Relaxed crystal structures

NaTaO3 (Fd-3m), relaxed in r2SCAN:
{"group": "Fd-3m", "origin": 2, "cell": {"a": 10.404}, "sites": [["Na", "16d", 0.5, 0.5, 0.5], ["Ta", "16c", 0, 0, 0], ["O", "48f", 0.3195, 0.125, 0.125]]}

Na3B5O9 (C2), relaxed in r2SCAN:
{"group": "C2", "cell": {"a": 11.121, "b": 7.213, "c": 6.208, "beta": 129.55}, "sites": [["Na", "4c", 0.2619, 0.209, 1.0192], ["Na", "2a", 0, 0.4837, 0], ["B", "2a", 0, 0.0691, 0], ["B", "4c", 0.0624, 0.8764, 0.3847], ["B", "4c", 0.2269, 0.1468, 0.4874], ["O", "2b", 0, 0.7822, 0.5], ["O", "4c", 0.9432, 0.968, 0.122], ["O", "4c", 0.1302, 0.1959, 0.2106], ["O", "4c", 0.1875, 1.0131, 0.5898], ["O", "4c", 0.3678, 0.2284, 0.6763]]}

NaReO3 (Fd-3m), relaxed in r2SCAN:
{"group": "Fd-3m", "origin": 2, "cell": {"a": 10.175}, "sites": [["Na", "16d", 0.5, 0.5, 0.5], ["Re", "16c", 0, 0, 0], ["O", "48f", 0.3234, 0.125, 0.125]]}

NaReO3 (Fd-3m), no spin, relaxed in r2SCAN:
{"group": "Fd-3m", "origin": 2, "cell": {"a": 10.223}, "sites": [["Na", "16d", 0.5, 0.5, 0.5], ["Re", "16c", 0, 0, 0], ["O", "48f", 0.317, 0.125, 0.125]]}

Na3Os4O12 (R-3m), relaxed in r2SCAN:
{"group": "R-3m", "cell": {"a": 7.182, "c": 17.46}, "sites": [["Na", "9e", 0.5, 0, 0], ["Os", "3a", 0, 0, 0], ["Os", "9d", 0.5, 0, 0.5], ["O", "18h", 0.8674, 0.1326, 0.0583], ["O", "18h", 0.1259, 0.8741, 0.1883]]}

Na3Ga5O9 (C2), relaxed in r2SCAN:
{"group": "C2", "cell": {"a": 10.292, "b": 5.901, "c": 6.312, "beta": 89.91}, "sites": [["Na", "2b", 0, 0.42, 0.5], ["Na", "4c", 0.2271, 0.7014, 0.4667], ["Ga", "2a", 0, 0.4171, 0], ["Ga", "4c", 0.2489, 0.1668, 0.0124], ["Ga", "4c", -0.0033, -0.0882, 0.2296], ["O", "2b", 0, -0.1771, 0.5], ["O", "4c", 0.0848, 0.1811, 0.1856], ["O", "4c", 0.091, 0.6564, 0.1544], ["O", "4c", 0.8201, -0.0747, 0.1807], ["O", "4c", 0.3327, -0.0871, 0.1754]]}

NaBiO3 (Fd-3m), relaxed in r2SCAN:
{"group": "Fd-3m", "origin": 2, "cell": {"a": 10.736}, "sites": [["Na", "16d", 0.5, 0.5, 0.5], ["Bi", "16c", 0, 0, 0], ["O", "48f", 0.3327, 0.125, 0.125]]}

Na3Ru4O12 (R-3m), relaxed in r2SCAN:
{"group": "R-3m", "cell": {"a": 7.16, "c": 17.353}, "sites": [["Na", "9e", 0.5, 0, 0], ["Ru", "3a", 0, 0, 0], ["Ru", "9d", 0.5, 0, 0.5], ["O", "18h", 0.8697, 0.1303, 0.0597], ["O", "18h", 0.1255, 0.8745, 0.1928]]}
